Relaxed structures from a DFT study of Co at the coincidence interface of Cu(111) with β-Si3N4(0001)

They can include metastable forms and reference structures, such as a clean host or a free molecule. Learned potentials proposed many of the starting structures, and made any amorphous part.

A slab (CoCu59N32Si24, net moment 1.9 μB), relaxed in r2SCAN with the first 23 atoms held:
116
Lattice="7.5849 0 0 -3.7924 6.5687 0 0 0 37.65" pbc="T T F"
N 2.398 0.211 15.464
N 6.218 1.977 15.464
Si 0.215 2.674 15.516
N 0.006 4.386 15.549
N 2.779 4.402 15.464
Si -1.581 5.061 15.516
Si 1.384 5.423 15.516
Si 2.376 1.151 16.909
Si 5.415 1.488 16.909
N 1.024 2.183 16.947
N 3.798 2.197 16.91
Si 3.604 3.951 16.909
N -2.411 4.607 16.947
N 1.406 6.37 16.947
Cu 0.073 2.856 18.585
Cu -1.353 5.094 18.585
Cu 1.298 5.21 18.585
Cu 3.698 0.677 18.944
Cu 5.165 2.87 18.944
Cu 2.532 3.043 18.944
Cu 1.276 0.68 18.962
Cu 6.373 0.77 18.962
Cu 3.747 5.14 18.962
N 0.006 4.386 6.497
N 2.367 0.26 6.713
N 6.191 1.925 6.713
N 2.837 4.405 6.713
Si -0.025 2.71 6.967
Si 1.474 5.198 6.967
Si -1.43 5.251 6.967
Si 2.404 1.184 8.117
Si 5.373 1.495 8.117
Si 3.619 3.911 8.117
N 3.799 2.197 8.158
N 1.031 2.269 8.219
N -2.34 4.557 8.219
N 1.327 6.333 8.218
N 2.35 0.248 9.641
N 6.211 1.917 9.641
N 0.006 4.386 9.645
N 2.835 4.426 9.641
Si 0.184 2.659 9.695
Si -1.579 5.095 9.695
Si 1.413 5.404 9.695
Si 2.412 1.171 11.101
Si 5.381 1.509 11.101
N 1.014 2.193 11.132
N 3.799 2.197 11.112
Si 3.603 3.911 11.101
N -2.397 4.61 11.132
N 1.401 6.355 11.132
N 2.387 0.226 12.564
N 6.211 1.96 12.564
Si 0.203 2.672 12.588
N 0.006 4.386 12.589
N 2.797 4.405 12.564
Si -1.577 5.072 12.588
Si 1.392 5.414 12.588
Si 2.409 1.169 14.017
Si 5.383 1.508 14.017
N 1.011 2.185 14.038
N 3.798 2.197 14.043
Si 3.603 3.913 14.017
N -2.403 4.617 14.038
N 1.41 6.357 14.038
Cu 0.004 4.387 20.654
Cu -1.216 2.214 20.941
Cu 1.264 2.209 20.925
Cu -2.513 4.382 20.927
Cu 2.494 4.415 20.939
Cu -1.268 6.527 20.939
Cu 1.257 6.567 20.927
Cu 0.004 0.008 20.982
Cu 3.796 2.196 20.958
Cu 0 1.476 23.006
Cu 2.52 1.459 22.985
Cu 5.065 1.47 22.989
Cu -1.252 3.668 22.96
Cu 1.243 3.668 22.955
Cu 3.782 3.667 22.988
Cu -2.528 5.843 23.007
Cu -0.004 5.831 22.959
Cu 2.519 5.849 23.004
Cu 3.788 0.736 25.036
Cu 2.513 2.929 25.034
Cu 5.051 2.937 25.038
Cu 1.25 5.119 25.047
Cu 1.251 0.74 25.062
Cu 6.316 0.736 25.061
Cu -0.005 2.936 25.05
Cu -1.268 5.115 25.052
Cu 3.788 5.123 25.059
Cu 2.517 0.011 27.102
Cu 5.045 0.009 27.11
Cu 7.57 0.01 27.142
Cu 1.25 2.204 27.11
Cu 3.78 2.201 27.096
Cu 6.311 2.202 27.101
Cu -0.012 4.391 27.125
Cu 2.515 4.394 27.1
Cu 5.047 4.393 27.113
Cu 2.496 1.463 29.137
Cu 5.06 1.468 29.138
Cu 3.779 3.682 29.138
Cu -0.018 1.509 29.184
Cu -1.264 3.672 29.187
Cu 1.233 3.673 29.187
Cu -2.514 5.837 29.183
Cu -0.018 5.834 29.186
Co 2.484 5.835 29.211
Cu 1.25 0.747 31.131
Cu 3.781 0.784 31.122
Cu 2.552 2.914 31.123
Cu 5.004 2.91 31.127
Cu 6.31 0.746 31.152
Cu 3.79 5.125 31.151

A slab (CoCu60N32Si24, net moment 1 μB), relaxed in r2SCAN with the first 23 atoms held:
117
Lattice="7.5849 0 0 -3.7924 6.5687 0 0 0 37.65" pbc="T T F"
N 2.398 0.211 15.464
N 6.218 1.977 15.464
Si 0.215 2.674 15.516
N 0.006 4.386 15.549
N 2.779 4.402 15.464
Si -1.581 5.061 15.516
Si 1.384 5.423 15.516
Si 2.376 1.151 16.909
Si 5.415 1.488 16.909
N 1.024 2.183 16.947
N 3.798 2.197 16.91
Si 3.604 3.951 16.909
N -2.411 4.607 16.947
N 1.406 6.37 16.947
Cu 0.073 2.856 18.585
Cu -1.353 5.094 18.585
Cu 1.298 5.21 18.585
Cu 3.698 0.677 18.944
Cu 5.165 2.87 18.944
Cu 2.532 3.043 18.944
Cu 1.276 0.68 18.962
Cu 6.373 0.77 18.962
Cu 3.747 5.14 18.962
Co 7.262 0.076 6.342
N 0.062 4.421 6.511
Si 0.23 2.637 6.746
N 2.034 0.176 6.766
N 6.387 1.748 6.794
N 3.011 4.709 6.765
Si 1.504 5.419 6.809
Si -1.369 5.188 7.038
N 3.789 2.191 8.032
Si 2.367 1.178 8.123
Si 5.375 1.493 8.146
Si 3.647 3.921 8.132
N 1.094 2.344 8.233
N 1.233 6.353 8.248
N -2.268 4.431 8.258
N 2.334 0.233 9.636
N 6.218 1.92 9.639
N 2.851 4.442 9.627
Si 0.198 2.672 9.669
N 0.016 4.388 9.691
Si -1.561 5.07 9.725
Si 1.404 5.405 9.685
Si 2.403 1.168 11.097
Si 5.387 1.504 11.1
N 1.009 2.19 11.125
N 3.798 2.192 11.075
Si 3.601 3.91 11.099
N -2.4 4.605 11.148
N 1.413 6.353 11.132
N 2.39 0.226 12.562
N 6.209 1.964 12.562
Si 0.204 2.672 12.583
N 0.006 4.387 12.599
N 2.794 4.396 12.561
Si -1.575 5.072 12.598
Si 1.393 5.413 12.587
Si 2.408 1.169 14.016
Si 5.384 1.507 14.017
N 1.009 2.183 14.036
N 3.799 2.195 14.037
Si 3.602 3.912 14.017
N -2.406 4.618 14.042
N 1.414 6.356 14.037
Cu 0.005 4.387 20.654
Cu -1.215 2.215 20.94
Cu 1.266 2.21 20.926
Cu -2.511 4.383 20.927
Cu 2.495 4.416 20.94
Cu -1.267 6.528 20.94
Cu 1.258 6.567 20.927
Cu 0.004 0.008 20.981
Cu 3.797 2.197 20.958
Cu 0.002 1.477 23.006
Cu 2.522 1.46 22.987
Cu 5.067 1.471 22.989
Cu -1.251 3.67 22.96
Cu 1.245 3.669 22.956
Cu 3.783 3.669 22.988
Cu -2.527 5.843 23.007
Cu -0.002 5.832 22.959
Cu 2.52 5.85 23.005
Cu 3.792 0.737 25.037
Cu -0.002 2.937 25.049
Cu 2.516 2.931 25.035
Cu 5.053 2.938 25.036
Cu 1.253 5.12 25.049
Cu 1.254 0.742 25.061
Cu 6.319 0.737 25.062
Cu -1.266 5.116 25.051
Cu 3.79 5.125 25.061
Cu 2.519 0.012 27.103
Cu 5.047 0.011 27.11
Cu 7.575 0.013 27.141
Cu -1.272 2.205 27.1
Cu 1.253 2.206 27.111
Cu 3.782 2.203 27.096
Cu -2.535 4.395 27.112
Cu -0.01 4.392 27.124
Cu 2.517 4.394 27.1
Cu 2.497 1.465 29.137
Cu 5.06 1.466 29.137
Cu 3.777 3.685 29.137
Cu -0.016 1.512 29.185
Cu -1.263 3.674 29.186
Cu 1.235 3.676 29.188
Cu -2.512 5.839 29.184
Cu -0.015 5.836 29.186
Cu 2.483 5.835 29.186
Cu 1.248 0.745 31.133
Cu 6.308 0.742 31.135
Cu 3.779 0.787 31.123
Cu 2.553 2.912 31.123
Cu 5.005 2.912 31.122
Cu 3.781 5.127 31.135

A slab (CoCu59N32Si24, net moment 2 μB), relaxed in r2SCAN with the first 23 atoms held:
116
Lattice="7.5849 0 0 -3.7924 6.5687 0 0 0 37.65" pbc="T T F"
N 2.398 0.211 15.464
N 6.218 1.977 15.464
Si 0.215 2.674 15.516
N 0.006 4.386 15.549
N 2.779 4.402 15.464
Si -1.581 5.061 15.516
Si 1.384 5.423 15.516
Si 2.376 1.151 16.909
Si 5.415 1.488 16.909
N 1.024 2.183 16.947
N 3.798 2.197 16.91
Si 3.604 3.951 16.909
N -2.411 4.607 16.947
N 1.406 6.37 16.947
Cu 0.073 2.856 18.585
Cu -1.353 5.094 18.585
Cu 1.298 5.21 18.585
Cu 3.698 0.677 18.944
Cu 5.165 2.87 18.944
Cu 2.532 3.043 18.944
Cu 1.276 0.68 18.962
Cu 6.373 0.77 18.962
Cu 3.747 5.14 18.962
N 0.006 4.386 6.497
N 2.367 0.26 6.713
N 6.192 1.925 6.713
N 2.837 4.405 6.713
Si -0.025 2.71 6.967
Si 1.474 5.197 6.967
Si -1.43 5.251 6.967
Si 2.404 1.184 8.117
Si 5.373 1.495 8.117
Si 3.619 3.911 8.117
N 3.799 2.197 8.158
N 1.031 2.269 8.219
N -2.34 4.557 8.219
N 1.327 6.332 8.218
N 2.35 0.248 9.641
N 6.211 1.916 9.641
N 0.006 4.386 9.645
N 2.836 4.426 9.641
Si 0.185 2.659 9.695
Si -1.579 5.095 9.695
Si 1.413 5.404 9.695
Si 2.412 1.17 11.101
Si 5.381 1.509 11.101
N 1.014 2.193 11.132
N 3.799 2.197 11.111
Si 3.603 3.911 11.101
N -2.397 4.61 11.132
N 1.402 6.355 11.132
N 2.387 0.226 12.563
N 6.211 1.959 12.563
Si 0.203 2.672 12.588
N 0.006 4.386 12.589
N 2.797 4.404 12.563
Si -1.577 5.072 12.588
Si 1.392 5.414 12.588
Si 2.41 1.169 14.017
Si 5.383 1.508 14.017
N 1.011 2.185 14.038
N 3.798 2.197 14.043
Si 3.603 3.913 14.017
N -2.402 4.617 14.038
N 1.41 6.357 14.038
Cu 0.005 4.387 20.654
Cu -1.215 2.215 20.94
Cu 1.266 2.209 20.926
Cu -2.511 4.383 20.926
Cu 2.495 4.415 20.94
Cu -1.266 6.528 20.939
Cu 1.258 6.567 20.928
Cu 0.004 0.008 20.982
Cu 3.797 2.197 20.958
Cu 0.002 1.477 23.006
Cu 2.522 1.459 22.986
Cu 5.067 1.471 22.989
Cu -1.251 3.67 22.96
Cu 1.244 3.67 22.954
Cu 3.784 3.669 22.986
Cu -2.527 5.843 23.007
Cu -0.002 5.832 22.96
Cu 2.52 5.849 23.005
Cu 3.791 0.736 25.039
Cu -0.004 2.937 25.05
Cu 2.515 2.931 25.028
Cu 5.053 2.938 25.038
Cu 1.252 5.121 25.049
Cu 1.255 0.742 25.062
Cu 6.319 0.737 25.062
Cu -1.265 5.116 25.053
Cu 3.791 5.124 25.061
Cu 2.52 0.011 27.107
Cu 5.047 0.011 27.112
Cu 7.577 0.011 27.138
Cu -1.273 2.205 27.101
Cu 1.253 2.208 27.107
Cu 3.777 2.205 27.09
Cu -2.534 4.394 27.117
Cu -0.011 4.393 27.13
Cu 2.516 4.393 27.096
Cu 2.494 1.466 29.136
Cu 5.047 1.474 29.131
Cu 3.774 3.686 29.136
Cu -0.012 1.506 29.177
Cu -1.259 3.668 29.196
Cu 1.236 3.675 29.19
Cu -2.505 5.835 29.192
Cu -0.009 5.836 29.196
Cu 2.489 5.835 29.18
Cu 1.253 0.749 31.141
Co 6.306 0.746 31.133
Cu 3.773 0.788 31.129
Cu 2.551 2.914 31.127
Cu 5.001 2.918 31.129
Cu 3.78 5.122 31.142

A slab (CoCu59N32Si24, net moment 1 μB), relaxed in r2SCAN with the first 23 atoms held:
116
Lattice="7.5849 0 0 -3.7924 6.5687 0 0 0 37.65" pbc="T T F"
N 2.398 0.211 15.464
N 6.218 1.977 15.464
Si 0.215 2.674 15.516
N 0.006 4.386 15.549
N 2.779 4.402 15.464
Si -1.581 5.061 15.516
Si 1.384 5.423 15.516
Si 2.376 1.151 16.909
Si 5.415 1.488 16.909
N 1.024 2.183 16.947
N 3.798 2.197 16.91
Si 3.604 3.951 16.909
N -2.411 4.607 16.947
N 1.406 6.37 16.947
Cu 0.073 2.856 18.585
Cu -1.353 5.094 18.585
Cu 1.298 5.21 18.585
Cu 3.698 0.677 18.944
Cu 5.165 2.87 18.944
Cu 2.532 3.043 18.944
Cu 1.276 0.68 18.962
Cu 6.373 0.77 18.962
Cu 3.747 5.14 18.962
Co 7.263 0.075 6.343
N 0.062 4.421 6.511
Si 0.229 2.637 6.745
N 2.033 0.175 6.766
N 6.387 1.747 6.793
N 3.011 4.708 6.765
Si 1.505 5.419 6.808
Si -1.369 5.188 7.038
N 3.789 2.19 8.032
Si 2.367 1.177 8.123
Si 5.375 1.492 8.145
Si 3.647 3.92 8.132
N 1.094 2.344 8.232
N 1.233 6.352 8.248
N -2.268 4.432 8.258
N 2.334 0.233 9.636
N 6.218 1.92 9.638
N 2.85 4.441 9.627
Si 0.198 2.672 9.669
N 0.016 4.388 9.691
Si -1.561 5.07 9.725
Si 1.404 5.405 9.685
Si 2.404 1.167 11.097
Si 5.388 1.504 11.099
N 1.009 2.19 11.125
N 3.798 2.192 11.075
Si 3.601 3.909 11.099
N -2.4 4.605 11.148
N 1.414 6.353 11.132
N 2.39 0.226 12.562
N 6.209 1.963 12.562
Si 0.204 2.672 12.583
N 0.007 4.386 12.598
N 2.794 4.396 12.561
Si -1.575 5.072 12.598
Si 1.393 5.413 12.587
Si 2.409 1.169 14.016
Si 5.384 1.507 14.017
N 1.009 2.183 14.036
N 3.799 2.195 14.037
Si 3.602 3.911 14.017
N -2.406 4.618 14.041
N 1.414 6.356 14.037
Cu 0.005 4.387 20.654
Cu -1.215 2.214 20.941
Cu 1.266 2.208 20.927
Cu -2.511 4.382 20.926
Cu 2.495 4.416 20.941
Cu -1.266 6.527 20.939
Cu 1.259 6.566 20.927
Cu 0.004 0.008 20.982
Cu 3.796 2.197 20.957
Cu 0.001 1.476 23.009
Cu 2.522 1.459 22.989
Cu 5.067 1.471 22.987
Cu -1.25 3.669 22.958
Cu 1.245 3.669 22.955
Cu 3.783 3.669 22.989
Cu -2.528 5.843 23.005
Cu 0 5.83 22.957
Cu 2.519 5.85 23.007
Cu 3.794 0.735 25.035
Cu 2.514 2.931 25.038
Cu 5.055 2.935 25.034
Cu -1.265 5.115 25.04
Cu 1.252 0.742 25.065
Cu 6.319 0.737 25.065
Cu 0 2.935 25.052
Cu 1.256 5.118 25.051
Cu 3.788 5.127 25.064
Cu 2.519 0.01 27.087
Cu 5.053 0.007 27.113
Cu -1.267 2.203 27.103
Cu 1.246 2.206 27.127
Cu 3.781 2.203 27.086
Cu -2.534 4.395 27.096
Cu -0.01 4.392 27.112
Cu 2.513 4.399 27.116
Cu 7.565 0.019 27.155
Cu 2.504 1.465 29.118
Cu 5.084 1.453 29.128
Cu 3.78 3.68 29.117
Cu -1.254 3.668 29.158
Cu 1.234 3.677 29.205
Cu -2.52 5.845 29.151
Cu -0.004 5.831 29.16
Cu -0.035 1.494 29.258
Cu 2.489 5.863 29.263
Cu 1.353 0.68 31.106
Cu 3.808 0.769 31.07
Cu 2.59 2.892 31.112
Cu 5.034 2.899 31.069
Cu 3.896 5.069 31.107

A slab (CoCu60N32Si24, net moment 1 μB), relaxed in r2SCAN with the first 23 atoms held:
117
Lattice="7.5849 0 0 -3.7924 6.5687 0 0 0 37.65" pbc="T T F"
N 2.398 0.211 15.464
N 6.218 1.977 15.464
Si 0.215 2.674 15.516
N 0.006 4.386 15.549
N 2.779 4.402 15.464
Si -1.581 5.061 15.516
Si 1.384 5.423 15.516
Si 2.376 1.151 16.909
Si 5.415 1.488 16.909
N 1.024 2.183 16.947
N 3.798 2.197 16.91
Si 3.604 3.951 16.909
N -2.411 4.607 16.947
N 1.406 6.37 16.947
Cu 0.073 2.856 18.585
Cu -1.353 5.094 18.585
Cu 1.298 5.21 18.585
Cu 3.698 0.677 18.944
Cu 5.165 2.87 18.944
Cu 2.532 3.043 18.944
Cu 1.276 0.68 18.962
Cu 6.373 0.77 18.962
Cu 3.747 5.14 18.962
Co 3.903 6.257 6.342
N -0.052 4.417 6.511
Si 1.409 5.454 6.746
N 2.017 0.259 6.765
N 6.431 1.679 6.766
N 2.893 4.663 6.794
Si -1.637 5.167 6.81
Si -0.001 2.795 7.038
N 3.809 2.191 8.033
Si 2.381 1.203 8.132
Si 5.397 1.466 8.123
Si 3.62 3.913 8.146
N -2.31 4.466 8.248
N 1.23 6.35 8.233
N 1.104 2.395 8.258
N 2.328 0.253 9.627
N 6.232 1.91 9.636
N 2.828 4.431 9.639
Si 0.197 2.687 9.725
N 0 4.394 9.691
Si -1.576 5.087 9.685
Si 1.394 5.41 9.669
Si 2.413 1.169 11.099
Si 5.387 1.503 11.097
N 1.019 2.193 11.148
N 3.803 2.199 11.075
Si 3.604 3.919 11.1
N -2.401 4.622 11.132
N 1.406 6.353 11.125
N 2.396 0.227 12.561
N 6.21 1.962 12.562
Si 0.203 2.674 12.598
N 0.005 4.386 12.599
N 2.795 4.4 12.562
Si -1.577 5.073 12.587
Si 1.391 5.415 12.583
Si 2.412 1.169 14.017
Si 5.383 1.506 14.016
N 1.011 2.182 14.042
N 3.799 2.197 14.037
Si 3.603 3.915 14.017
N -2.404 4.62 14.037
N 1.412 6.356 14.036
Cu 0.005 4.387 20.654
Cu -1.215 2.215 20.94
Cu 1.266 2.21 20.926
Cu -2.511 4.383 20.927
Cu 2.495 4.416 20.94
Cu -1.267 6.528 20.94
Cu 1.258 6.567 20.927
Cu 0.004 0.008 20.981
Cu 3.797 2.197 20.958
Cu 0.002 1.477 23.006
Cu 2.522 1.46 22.987
Cu 5.067 1.471 22.989
Cu -1.251 3.67 22.96
Cu 1.245 3.669 22.956
Cu 3.783 3.669 22.988
Cu -2.527 5.843 23.007
Cu -0.002 5.832 22.959
Cu 2.52 5.85 23.005
Cu 3.792 0.737 25.037
Cu -0.002 2.937 25.05
Cu 2.516 2.931 25.035
Cu 5.053 2.938 25.037
Cu 1.253 5.12 25.049
Cu 1.254 0.742 25.062
Cu 6.319 0.737 25.062
Cu -1.266 5.116 25.051
Cu 3.79 5.125 25.061
Cu 2.519 0.012 27.103
Cu 5.047 0.011 27.11
Cu 7.575 0.013 27.141
Cu -1.272 2.205 27.1
Cu 1.253 2.206 27.111
Cu 3.782 2.203 27.096
Cu -2.535 4.395 27.112
Cu -0.01 4.392 27.124
Cu 2.517 4.394 27.1
Cu 2.497 1.465 29.137
Cu 5.06 1.467 29.137
Cu 3.777 3.685 29.137
Cu -0.016 1.512 29.185
Cu -1.263 3.674 29.186
Cu 1.235 3.676 29.188
Cu -2.512 5.839 29.184
Cu -0.015 5.836 29.186
Cu 2.483 5.835 29.187
Cu 1.248 0.746 31.134
Cu 6.308 0.743 31.136
Cu 3.779 0.787 31.123
Cu 2.553 2.912 31.124
Cu 5.005 2.912 31.123
Cu 3.781 5.127 31.135

A slab (CoCu60N32Si24, net moment 1.1 μB), relaxed in r2SCAN with the first 23 atoms held:
117
Lattice="7.5849 0 0 -3.7924 6.5687 0 0 0 37.65" pbc="T T F"
N 2.398 0.211 15.464
N 6.218 1.977 15.464
Si 0.215 2.674 15.516
N 0.006 4.386 15.549
N 2.779 4.402 15.464
Si -1.581 5.061 15.516
Si 1.384 5.423 15.516
Si 2.376 1.151 16.909
Si 5.415 1.488 16.909
N 1.024 2.183 16.947
N 3.798 2.197 16.91
Si 3.604 3.951 16.909
N -2.411 4.607 16.947
N 1.406 6.37 16.947
Cu 0.073 2.856 18.585
Cu -1.353 5.094 18.585
Cu 1.298 5.21 18.585
Cu 3.698 0.677 18.944
Cu 5.165 2.87 18.944
Cu 2.532 3.043 18.944
Cu 1.276 0.68 18.962
Cu 6.373 0.77 18.962
Cu 3.747 5.14 18.962
Co 4.471 0.906 5.966
N -0.028 4.348 6.48
N 2.616 0.305 6.686
N 6.097 1.871 6.691
N 2.781 4.48 6.703
Si 1.477 5.482 6.71
Si -0.102 2.71 6.936
Si -1.383 5.259 6.941
Si 2.41 1.236 8.139
Si 3.564 4.003 8.082
Si 5.335 1.482 8.217
N 0.948 2.195 8.175
N 3.783 2.272 8.161
N -2.376 4.671 8.177
N 1.351 6.347 8.279
N 2.359 0.273 9.627
N -0.012 4.389 9.63
N 2.818 4.42 9.643
N 6.191 1.963 9.667
Si 0.175 2.673 9.691
Si -1.586 5.117 9.68
Si 1.405 5.402 9.687
Si 2.41 1.182 11.105
Si 5.371 1.506 11.126
N 1.007 2.196 11.12
N 3.796 2.203 11.111
Si 3.599 3.919 11.095
N -2.406 4.633 11.115
N 1.398 6.355 11.138
N 2.383 0.231 12.558
N 6.21 1.963 12.571
Si 0.201 2.677 12.588
N 0.002 4.389 12.58
N 2.795 4.403 12.561
Si -1.581 5.077 12.582
Si 1.391 5.415 12.59
Si 2.409 1.17 14.02
Si 5.381 1.507 14.025
N 1.011 2.187 14.033
N 3.798 2.197 14.039
Si 3.602 3.914 14.018
N -2.404 4.62 14.031
N 1.408 6.357 14.038
Cu 0.005 4.387 20.653
Cu -1.215 2.215 20.941
Cu 1.266 2.21 20.926
Cu -2.511 4.383 20.926
Cu 2.494 4.416 20.94
Cu -1.266 6.528 20.94
Cu 1.258 6.567 20.927
Cu 0.004 0.008 20.981
Cu 3.797 2.197 20.958
Cu 0.002 1.477 23.006
Cu 2.522 1.46 22.987
Cu 5.067 1.471 22.989
Cu -1.251 3.67 22.96
Cu 1.244 3.669 22.956
Cu 3.783 3.669 22.988
Cu -2.527 5.843 23.007
Cu -0.002 5.832 22.959
Cu 2.52 5.85 23.005
Cu 3.792 0.737 25.037
Cu -0.003 2.937 25.05
Cu 2.516 2.931 25.035
Cu 5.053 2.938 25.037
Cu 1.253 5.121 25.049
Cu 1.254 0.742 25.062
Cu 6.319 0.737 25.062
Cu -1.266 5.117 25.051
Cu 3.79 5.125 25.061
Cu 2.519 0.012 27.103
Cu 5.047 0.011 27.11
Cu 7.575 0.013 27.141
Cu -1.272 2.205 27.1
Cu 1.253 2.206 27.111
Cu 3.782 2.203 27.096
Cu -2.535 4.395 27.112
Cu -0.01 4.392 27.124
Cu 2.517 4.394 27.1
Cu 2.497 1.465 29.137
Cu 5.06 1.467 29.137
Cu 3.777 3.685 29.137
Cu -0.016 1.512 29.185
Cu -1.263 3.674 29.186
Cu 1.235 3.676 29.188
Cu -2.512 5.839 29.184
Cu -0.015 5.836 29.186
Cu 2.483 5.835 29.187
Cu 1.248 0.745 31.134
Cu 6.308 0.742 31.136
Cu 3.779 0.787 31.123
Cu 2.553 2.912 31.124
Cu 5.005 2.912 31.123
Cu 3.781 5.127 31.135

A slab (CoCu59N32Si24, net moment 1.9 μB), relaxed in r2SCAN with the first 23 atoms held:
116
Lattice="7.5849 0 0 -3.7924 6.5687 0 0 0 37.65" pbc="T T F"
N 2.398 0.211 15.464
N 6.218 1.977 15.464
Si 0.215 2.674 15.516
N 0.006 4.386 15.549
N 2.779 4.402 15.464
Si -1.581 5.061 15.516
Si 1.384 5.423 15.516
Si 2.376 1.151 16.909
Si 5.415 1.488 16.909
N 1.024 2.183 16.947
N 3.798 2.197 16.91
Si 3.604 3.951 16.909
N -2.411 4.607 16.947
N 1.406 6.37 16.947
Cu 0.073 2.856 18.585
Cu -1.353 5.094 18.585
Cu 1.298 5.21 18.585
Cu 3.698 0.677 18.944
Cu 5.165 2.87 18.944
Cu 2.532 3.043 18.944
Cu 1.276 0.68 18.962
Cu 6.373 0.77 18.962
Cu 3.747 5.14 18.962
N 0.006 4.386 6.497
N 2.367 0.26 6.713
N 6.191 1.926 6.713
N 2.837 4.405 6.713
Si -0.025 2.71 6.968
Si 1.474 5.198 6.967
Si -1.43 5.252 6.967
Si 2.404 1.184 8.117
Si 5.373 1.495 8.117
Si 3.619 3.911 8.117
N 3.799 2.197 8.158
N 1.031 2.27 8.219
N -2.34 4.557 8.219
N 1.327 6.333 8.218
N 2.35 0.248 9.641
N 6.211 1.917 9.641
N 0.006 4.387 9.645
N 2.835 4.426 9.641
Si 0.184 2.659 9.696
Si -1.579 5.096 9.696
Si 1.413 5.405 9.695
Si 2.412 1.171 11.101
Si 5.38 1.509 11.101
N 1.014 2.193 11.132
N 3.798 2.197 11.112
Si 3.603 3.911 11.101
N -2.397 4.61 11.132
N 1.401 6.356 11.132
N 2.387 0.226 12.564
N 6.211 1.96 12.564
Si 0.203 2.672 12.588
N 0.006 4.386 12.589
N 2.797 4.405 12.564
Si -1.577 5.072 12.588
Si 1.392 5.414 12.588
Si 2.41 1.169 14.017
Si 5.383 1.508 14.017
N 1.011 2.185 14.038
N 3.798 2.197 14.043
Si 3.603 3.913 14.017
N -2.402 4.616 14.038
N 1.41 6.357 14.038
Cu 0.005 4.387 20.654
Cu -1.214 2.215 20.94
Cu 1.267 2.21 20.926
Cu -2.511 4.383 20.927
Cu 2.495 4.416 20.94
Cu -1.266 6.528 20.94
Cu 1.258 6.567 20.927
Cu 0.005 0.008 20.981
Cu 3.797 2.197 20.958
Cu 0.002 1.477 23.006
Cu 2.523 1.46 22.988
Cu 5.067 1.471 22.988
Cu -1.25 3.669 22.959
Cu 1.246 3.669 22.956
Cu 3.784 3.669 22.989
Cu -2.527 5.843 23.007
Cu -0.001 5.831 22.959
Cu 2.521 5.85 23.004
Cu 3.792 0.737 25.037
Cu -0.002 2.936 25.048
Cu 2.516 2.931 25.037
Cu 5.054 2.937 25.036
Cu -1.264 5.115 25.05
Cu 1.254 5.121 25.047
Cu 1.254 0.742 25.062
Cu 6.319 0.737 25.062
Cu 3.789 5.125 25.061
Cu 2.519 0.01 27.099
Cu 5.047 0.011 27.11
Cu 7.576 0.012 27.139
Cu -1.271 2.206 27.098
Cu 1.253 2.207 27.119
Cu 3.781 2.203 27.097
Cu -2.534 4.396 27.109
Cu -0.004 4.389 27.123
Cu 2.515 4.394 27.108
Cu 2.508 1.458 29.139
Cu 5.065 1.463 29.135
Cu 3.787 3.678 29.139
Cu -0.017 1.508 29.186
Cu -1.262 3.673 29.177
Co 1.248 3.667 29.229
Cu -2.51 5.837 29.187
Cu -0.015 5.835 29.179
Cu 2.486 5.838 29.186
Cu 6.313 0.739 31.142
Cu 1.249 0.75 31.131
Cu 3.793 0.772 31.124
Cu 2.579 2.897 31.147
Cu 5.024 2.907 31.123
Cu 3.776 5.121 31.132
